Relaxed structures from a DFT study of interstitial H at the 90° Shockley partial in Si (Fd-3m)

They can include metastable forms and reference structures, such as a clean host or a free molecule. Learned potentials proposed many of the starting structures, and made any amorphous part.

The defect in the dipole's cell (HSi576, charge +1), relaxed in r2SCAN:
577
Lattice="18.8602 -18.9094 0.0129 21.0645 18.9094 -0.0214 0 0 15.3992" pbc="T T T"
Si 19.647 -16.15 0.02
Si 21.833 -15.348 0.02
Si 15.083 -12.993 0.018
Si 21.741 -12.991 0.014
Si 17.302 -12.199 0.018
Si 23.926 -12.162 0.013
Si 10.553 -9.86 0.018
Si 17.266 -9.835 0.014
Si 23.9 -9.821 0.009
Si 19.491 -9.052 0.012
Si 19.519 -6.692 0.012
Si 26.128 -6.702 0.002
Si 8.259 -5.882 0.011
Si 15.07 -5.896 0.006
Si 21.747 -5.905 0.009
Si 28.34 -5.935 0.023
Si 28.384 -3.589 0.032
Si 15.164 -3.53 0.005
Si 21.847 -3.547 0.01
Si 3.68 -2.757 0.02
Si 17.437 -2.758 0.006
Si 24.082 -2.76 0.003
Si 17.729 -0.408 0.015
Si 1.085 0.396 0.031
Si 19.965 0.395 -0.001
Si 20.238 2.745 0.011
Si 34.052 2.704 0.034
Si 7.341 2.79 0.001
Si 13.741 2.895 0.017
Si 22.481 3.546 0.023
Si 15.949 3.607 0.008
Si 36.252 3.553 0.012
Si 29.371 5.834 0.028
Si 16.013 5.942 0.01
Si 22.612 5.904 0.004
Si 31.618 6.649 0.003
Si 18.223 6.712 0.004
Si 24.858 6.682 0.011
Si 24.891 9.049 0.004
Si 11.643 9.062 -0.009
Si 18.246 9.058 0.005
Si 13.848 9.826 0.025
Si 27.127 9.83 0.016
Si 20.454 9.85 -0.001
Si 20.421 12.205 -0.003
Si 27.103 12.206 0.001
Si 16.021 12.939 -0.01
Si 22.63 12.995 -0.004
Si 22.537 15.354 -0.007
Si 18.108 16.132 -0.01
Si 3.35 -0.398 0.081
Si 7.63 0.428 0.071
Si 29.335 3.44 0.051
Si 13.827 12.16 0.058
Si 30.598 -2.856 0.158
Si 13.346 0.613 0.263
Si 31.142 -0.614 0.67
Si 11.133 0.617 1.254
Si 33.346 -0.607 1.666
Si 11.718 -3.423 1.806
Si 10.576 2.868 1.76
Si 16.34 -16.146 1.949
Si 18.537 -15.343 1.947
Si 18.43 -12.987 1.94
Si 25.026 -12.96 1.923
Si 13.904 -12.252 1.939
Si 20.636 -12.197 1.938
Si 13.896 -9.86 1.931
Si 20.601 -9.841 1.934
Si 27.188 -9.821 1.907
Si 16.136 -9.061 1.94
Si 29.405 -9.097 1.926
Si 9.433 -9.039 1.944
Si 22.808 -9.043 1.935
Si 29.401 -6.777 1.933
Si 16.167 -6.685 1.942
Si 22.835 -6.693 1.933
Si 9.435 -6.634 1.931
Si 18.414 -5.908 1.938
Si 25.05 -5.912 1.926
Si 11.687 -5.822 1.87
Si 25.139 -3.561 1.929
Si 4.834 -3.534 1.949
Si 18.515 -3.544 1.941
Si 33.75 -2.898 1.93
Si 20.766 -2.754 1.931
Si 14.054 -2.701 1.909
Si 21.039 -0.402 1.914
Si 27.611 -0.433 1.885
Si 23.31 0.388 1.866
Si 37.714 0.402 1.917
Si 23.617 2.736 1.918
Si 4.079 2.76 1.934
Si 16.957 2.756 1.939
Si 32.74 3.388 1.931
Si 19.182 3.548 1.939
Si 25.913 3.491 1.914
Si 6.229 3.607 1.905
Si 12.709 3.731 1.921
Si 32.729 5.802 1.923
Si 19.293 5.903 1.93
Si 25.99 5.868 1.92
Si 12.734 6.038 1.931
Si 14.948 6.741 1.935
Si 21.518 6.699 1.93
Si 8.343 6.766 1.862
Si 28.269 9.032 1.938
Si 14.952 9.068 1.946
Si 21.553 9.059 1.927
Si 17.151 9.848 1.93
Si 23.778 9.847 1.927
Si 17.117 12.191 1.929
Si 23.755 12.212 1.924
Si 19.309 12.988 1.923
Si 25.978 13.009 1.927
Si 19.213 15.338 1.916
Si 21.398 16.142 1.917
Si 21.084 18.501 1.927
Si 31.593 -6.012 2.021
Si 27.355 -2.79 1.958
Si 7.057 -2.706 1.957
Si 14.525 -0.373 2.01
Si 4.481 0.413 2.001
Si 16.741 0.402 1.963
Si 30.388 2.643 2.034
Si 28.251 6.632 1.963
Si 31.576 -3.687 2.091
Si 6.793 -0.339 2.107
Si 29.808 0.338 2.322
Si 11.23 -0.341 3.462
Si 34.255 0.336 3.681
Si 9.468 3.683 3.695
Si 26.091 -9.071 3.839
Si 12.779 -9.03 3.847
Si 12.793 -6.63 3.825
Si 24.072 -2.762 3.848
Si 10.657 -2.648 3.754
Si 24.291 -0.408 3.823
Si 36.568 -0.418 3.786
Si 1.106 0.404 3.847
Si 26.508 0.368 3.774
Si 33.992 2.703 3.829
Si 13.679 2.783 3.828
Si 22.52 3.54 3.844
Si 36.217 3.533 3.836
Si 22.627 5.904 3.847
Si 9.451 6.007 3.764
Si 24.874 6.684 3.842
Si 24.91 9.06 3.845
Si 20.413 12.195 3.848
Si 27.146 12.254 3.846
Si 22.62 12.985 3.846
Si 22.52 15.341 3.841
Si 18.109 16.145 3.839
Si 19.657 -16.147 3.87
Si 21.84 -15.342 3.871
Si 15.071 -13.01 3.858
Si 21.739 -12.992 3.863
Si 17.294 -12.213 3.861
Si 23.93 -12.195 3.858
Si 10.55 -9.869 3.863
Si 23.892 -9.852 3.856
Si 17.265 -9.848 3.859
Si 19.49 -9.061 3.858
Si 19.521 -6.701 3.857
Si 26.093 -6.744 3.85
Si 28.308 -6.042 3.854
Si 15.054 -5.869 3.864
Si 21.745 -5.907 3.856
Si 8.322 -5.803 3.864
Si 28.331 -3.735 3.864
Si 21.846 -3.552 3.852
Si 34.818 -3.612 3.882
Si 15.125 -3.492 3.87
Si 8.31 -3.388 3.854
Si 3.655 -2.767 3.865
Si 17.418 -2.743 3.867
Si 3.337 -0.407 3.87
Si 17.718 -0.394 3.922
Si 13.426 0.426 3.901
Si 19.989 0.396 3.872
Si 20.268 2.747 3.854
Si 26.987 2.695 3.873
Si 7.295 2.892 3.857
Si 15.893 3.556 3.857
Si 29.36 5.822 3.915
Si 15.99 5.908 3.859
Si 31.612 6.636 3.854
Si 18.205 6.69 3.853
Si 11.642 6.773 3.852
Si 18.235 9.04 3.851
Si 11.638 9.093 3.859
Si 13.855 9.818 3.879
Si 20.443 9.839 3.852
Si 27.15 9.861 3.854
Si 13.84 12.14 3.911
Si 16.019 12.956 3.863
Si 30.464 -2.871 4.026
Si 29.324 3.424 3.979
Si 7.703 0.602 4.123
Si 29.907 -0.62 4.531
Si 9.906 0.608 5.124
Si 27.692 -0.62 5.517
Si 10.444 2.851 5.628
Si 11.708 -3.433 5.738
Si 33.415 -0.432 5.715
Si 37.7 0.394 5.705
Si 8.358 6.747 5.714
Si 21.106 18.509 5.743
Si 16.312 -16.156 5.782
Si 18.517 -15.356 5.79
Si 18.419 -12.997 5.789
Si 25.025 -12.945 5.796
Si 13.947 -12.204 5.782
Si 20.627 -12.208 5.788
Si 20.59 -9.853 5.786
Si 13.918 -9.829 5.769
Si 27.195 -9.83 5.76
Si 22.797 -9.061 5.78
Si 29.4 -9.066 5.795
Si 9.431 -9.045 5.788
Si 16.154 -9.047 5.781
Si 16.181 -6.68 5.778
Si 22.816 -6.716 5.781
Si 29.397 -6.743 5.803
Si 9.434 -6.644 5.785
Si 31.6 -6 5.845
Si 18.425 -5.906 5.781
Si 25.027 -5.947 5.775
Si 11.681 -5.83 5.763
Si 4.819 -3.551 5.78
Si 25.087 -3.612 5.777
Si 18.529 -3.548 5.779
Si 27.296 -2.901 5.768
Si 20.779 -2.754 5.778
Si 33.704 -2.795 5.785
Si 7.027 -2.709 5.771
Si 14.015 -2.695 5.817
Si 21.058 -0.404 5.789
Si 4.319 0.407 5.822
Si 16.581 0.407 5.843
Si 23.296 0.401 5.769
Si 16.946 2.749 5.782
Si 23.597 2.75 5.778
Si 4.083 2.772 5.783
Si 19.179 3.54 5.771
Si 25.872 3.529 5.774
Si 32.865 3.51 5.784
Si 6.239 3.63 5.801
Si 12.655 3.585 5.755
Si 12.702 5.93 5.762
Si 19.292 5.899 5.776
Si 25.974 5.895 5.777
Si 32.792 5.883 5.772
Si 14.913 6.697 5.785
Si 21.52 6.69 5.771
Si 28.229 6.668 5.805
Si 14.935 9.037 5.8
Si 21.554 9.05 5.773
Si 28.26 9.053 5.786
Si 17.142 9.818 5.777
Si 23.779 9.835 5.77
Si 17.12 12.159 5.773
Si 23.75 12.2 5.768
Si 19.305 12.987 5.771
Si 25.971 12.994 5.77
Si 19.216 15.344 5.766
Si 21.404 16.146 5.767
Si 31.578 -3.677 5.899
Si 6.527 -0.374 5.883
Si 14.26 -0.334 5.946
Si 30.641 2.679 5.885
Si 31.23 0.371 6.176
Si 9.813 -0.373 7.309
Si 26.766 0.322 7.529
Si 10.407 -2.681 7.596
Si 24.443 -0.418 7.635
Si 34.522 0.367 7.601
Si 9.464 3.676 7.588
Si 9.442 5.998 7.641
Si 19.647 -16.15 7.717
Si 21.833 -15.348 7.718
Si 15.082 -12.993 7.711
Si 21.742 -12.991 7.713
Si 17.301 -12.199 7.715
Si 23.926 -12.162 7.712
Si 10.553 -9.86 7.714
Si 17.266 -9.835 7.711
Si 23.9 -9.821 7.708
Si 19.491 -9.052 7.711
Si 12.789 -9.049 7.696
Si 26.107 -9.041 7.685
Si 12.814 -6.665 7.674
Si 19.519 -6.692 7.711
Si 26.127 -6.702 7.699
Si 8.259 -5.882 7.709
Si 15.07 -5.896 7.704
Si 21.747 -5.905 7.707
Si 28.339 -5.934 7.723
Si 28.383 -3.589 7.729
Si 34.808 -3.632 7.685
Si 8.185 -3.509 7.698
Si 15.164 -3.53 7.703
Si 21.848 -3.546 7.707
Si 3.68 -2.758 7.72
Si 17.437 -2.758 7.703
Si 24.083 -2.759 7.699
Si 17.729 -0.408 7.711
Si 36.731 -0.413 7.663
Si 1.085 0.396 7.729
Si 19.965 0.396 7.689
Si 20.24 2.745 7.7
Si 27.031 2.679 7.652
Si 34.045 2.704 7.696
Si 7.341 2.79 7.702
Si 13.741 2.895 7.716
Si 29.338 3.444 7.739
Si 22.483 3.546 7.688
Si 15.949 3.606 7.705
Si 36.247 3.553 7.699
Si 29.371 5.837 7.713
Si 16.013 5.942 7.709
Si 22.612 5.904 7.703
Si 31.619 6.649 7.695
Si 11.646 6.741 7.683
Si 18.223 6.712 7.702
Si 24.858 6.683 7.7
Si 24.891 9.05 7.701
Si 11.643 9.063 7.691
Si 18.246 9.058 7.704
Si 13.848 9.827 7.726
Si 20.454 9.85 7.697
Si 27.127 9.83 7.711
Si 20.422 12.205 7.696
Si 27.103 12.206 7.701
Si 16.02 12.942 7.689
Si 22.63 12.995 7.694
Si 22.537 15.354 7.692
Si 18.106 16.132 7.689
Si 3.35 -0.398 7.781
Si 7.63 0.428 7.771
Si 13.826 12.16 7.759
Si 30.594 -2.852 7.859
Si 13.346 0.613 7.962
Si 31.133 -0.606 8.364
Si 11.133 0.617 8.954
Si 33.341 -0.602 9.363
Si 11.718 -3.423 9.505
Si 10.577 2.868 9.46
Si 25.85 3.512 9.542
Si 16.337 -16.147 9.639
Si 18.535 -15.344 9.643
Si 18.429 -12.988 9.638
Si 25.026 -12.96 9.623
Si 13.913 -12.249 9.636
Si 20.635 -12.197 9.636
Si 13.899 -9.857 9.628
Si 20.6 -9.842 9.632
Si 27.188 -9.82 9.607
Si 16.138 -9.06 9.638
Si 29.405 -9.096 9.626
Si 9.434 -9.037 9.64
Si 22.808 -9.044 9.634
Si 29.401 -6.776 9.633
Si 16.166 -6.685 9.64
Si 22.834 -6.694 9.631
Si 9.435 -6.633 9.629
Si 18.413 -5.909 9.636
Si 25.051 -5.914 9.625
Si 11.688 -5.821 9.568
Si 25.138 -3.562 9.626
Si 4.834 -3.534 9.649
Si 18.51 -3.546 9.639
Si 33.748 -2.894 9.629
Si 20.761 -2.759 9.627
Si 14.055 -2.7 9.607
Si 21.027 -0.406 9.609
Si 27.61 -0.428 9.573
Si 23.297 0.377 9.552
Si 37.714 0.402 9.613
Si 23.568 2.731 9.606
Si 4.078 2.76 9.634
Si 16.959 2.756 9.636
Si 32.789 3.393 9.616
Si 19.183 3.548 9.631
Si 6.229 3.608 9.605
Si 12.71 3.73 9.621
Si 32.738 5.808 9.612
Si 19.292 5.902 9.628
Si 25.983 5.884 9.621
Si 12.734 6.038 9.63
Si 28.253 6.634 9.645
Si 14.948 6.74 9.634
Si 21.515 6.7 9.625
Si 8.343 6.767 9.562
Si 28.268 9.036 9.637
Si 14.953 9.067 9.645
Si 21.553 9.06 9.626
Si 17.152 9.848 9.629
Si 23.777 9.848 9.624
Si 17.117 12.191 9.627
Si 23.755 12.213 9.623
Si 19.309 12.988 9.622
Si 25.978 13.009 9.626
Si 19.213 15.338 9.614
Si 21.398 16.142 9.615
Si 21.085 18.501 9.626
Si 31.592 -6.009 9.722
Si 27.358 -2.79 9.658
Si 7.057 -2.706 9.656
Si 14.526 -0.373 9.709
Si 4.481 0.414 9.7
Si 16.743 0.401 9.66
Si 30.457 2.632 9.682
Si 31.575 -3.683 9.79
Si 6.793 -0.339 9.807
Si 29.807 0.343 10.033
Si 11.232 -0.341 11.161
Si 34.261 0.332 11.378
Si 9.468 3.683 11.395
Si 26.091 -9.071 11.539
Si 12.79 -9.021 11.546
Si 12.796 -6.624 11.524
Si 24.047 -2.801 11.548
Si 10.658 -2.648 11.453
Si 24.219 -0.458 11.522
Si 36.573 -0.419 11.484
Si 26.44 0.259 11.468
Si 1.106 0.404 11.546
Si 34.013 2.699 11.528
Si 13.682 2.783 11.527
Si 22.502 3.545 11.544
Si 36.23 3.534 11.536
Si 22.619 5.907 11.546
Si 9.451 6.008 11.464
Si 24.864 6.69 11.542
Si 24.907 9.066 11.544
Si 20.413 12.195 11.548
Si 27.146 12.254 11.546
Si 22.619 12.985 11.546
Si 22.52 15.342 11.54
Si 18.111 16.144 11.538
Si 19.653 -16.146 11.569
Si 21.838 -15.342 11.57
Si 15.073 -13.01 11.558
Si 21.738 -12.992 11.562
Si 17.295 -12.214 11.561
Si 23.929 -12.194 11.557
Si 23.892 -9.852 11.555
Si 10.561 -9.848 11.562
Si 17.264 -9.85 11.559
Si 19.488 -9.066 11.558
Si 19.514 -6.708 11.556
Si 26.094 -6.743 11.55
Si 28.309 -6.041 11.554
Si 15.057 -5.867 11.564
Si 21.737 -5.921 11.555
Si 8.322 -5.802 11.564
Si 28.332 -3.733 11.565
Si 21.824 -3.571 11.551
Si 34.82 -3.612 11.578
Si 15.125 -3.49 11.569
Si 8.31 -3.387 11.554
Si 3.655 -2.767 11.564
Si 17.418 -2.743 11.566
Si 3.337 -0.406 11.57
Si 17.716 -0.394 11.621
Si 13.428 0.426 11.601
Si 19.986 0.394 11.571
Si 26.57 2.588 11.561
Si 20.255 2.746 11.554
Si 7.295 2.892 11.556
Si 15.897 3.555 11.557
Si 15.99 5.907 11.559
Si 29.383 5.897 11.615
Si 18.205 6.69 11.552
Si 31.651 6.661 11.553
Si 11.642 6.773 11.552
Si 18.235 9.04 11.55
Si 11.638 9.093 11.559
Si 13.856 9.817 11.578
Si 20.443 9.839 11.551
Si 27.148 9.861 11.554
Si 13.841 12.14 11.61
Si 16.02 12.955 11.561
Si 30.465 -2.867 11.727
H 28.206 2.841 11.7
Si 29.705 3.549 11.689
Si 7.704 0.602 11.823
Si 29.899 -0.614 12.237
Si 9.907 0.607 12.824
Si 27.684 -0.618 13.232
Si 10.445 2.851 13.327
Si 11.708 -3.433 13.439
Si 33.429 -0.44 13.414
Si 37.702 0.394 13.405
Si 8.358 6.748 13.414
Si 21.107 18.509 13.443
Si 16.312 -16.156 13.488
Si 18.517 -15.356 13.493
Si 18.418 -12.998 13.49
Si 25.025 -12.945 13.496
Si 13.959 -12.198 13.485
Si 20.626 -12.208 13.489
Si 20.589 -9.853 13.486
Si 13.923 -9.823 13.472
Si 27.195 -9.829 13.46
Si 22.797 -9.062 13.48
Si 29.4 -9.066 13.494
Si 9.432 -9.044 13.491
Si 16.157 -9.045 13.482
Si 16.181 -6.679 13.479
Si 22.815 -6.717 13.482
Si 29.398 -6.743 13.502
Si 9.434 -6.643 13.486
Si 31.602 -6.001 13.543
Si 18.425 -5.907 13.481
Si 25.027 -5.95 13.477
Si 11.682 -5.83 13.463
Si 4.818 -3.551 13.48
Si 25.083 -3.615 13.481
Si 18.525 -3.549 13.48
Si 27.295 -2.904 13.47
Si 20.773 -2.758 13.481
Si 33.71 -2.801 13.485
Si 7.027 -2.709 13.47
Si 14.016 -2.695 13.518
Si 21.045 -0.408 13.493
Si 4.319 0.407 13.522
Si 16.583 0.407 13.545
Si 23.283 0.391 13.479
Si 16.946 2.75 13.485
Si 23.545 2.745 13.492
Si 4.082 2.772 13.483
Si 19.179 3.541 13.478
Si 25.805 3.547 13.54
Si 32.932 3.524 13.502
Si 6.238 3.63 13.5
Si 12.657 3.584 13.454
Si 12.702 5.929 13.462
Si 19.29 5.899 13.477
Si 25.965 5.909 13.475
Si 32.804 5.894 13.483
Si 14.914 6.697 13.484
Si 21.517 6.691 13.475
Si 28.228 6.668 13.524
Si 14.936 9.036 13.499
Si 21.552 9.051 13.473
Si 28.258 9.055 13.487
Si 17.143 9.817 13.476
Si 23.778 9.836 13.473
Si 17.121 12.158 13.472
Si 23.75 12.201 13.468
Si 19.305 12.987 13.471
Si 25.971 12.994 13.47
Si 19.217 15.344 13.466
Si 21.405 16.146 13.466
Si 31.581 -3.677 13.598
Si 6.527 -0.374 13.583
Si 14.261 -0.334 13.647
Si 30.728 2.674 13.658
Si 31.247 0.351 13.879
Si 9.813 -0.373 15.008
Si 26.762 0.322 15.242
Si 10.407 -2.681 15.296
Si 24.441 -0.418 15.343
Si 34.525 0.367 15.305
Si 9.464 3.676 15.286
Si 9.442 5.998 15.341
Si 12.789 -9.049 15.398
Si 26.108 -9.041 15.386
Si 12.814 -6.664 15.375
Si 34.812 -3.636 15.387
Si 8.184 -3.509 15.398
Si 36.733 -0.413 15.364
Si 27.027 2.678 15.369
Si 11.646 6.74 15.382
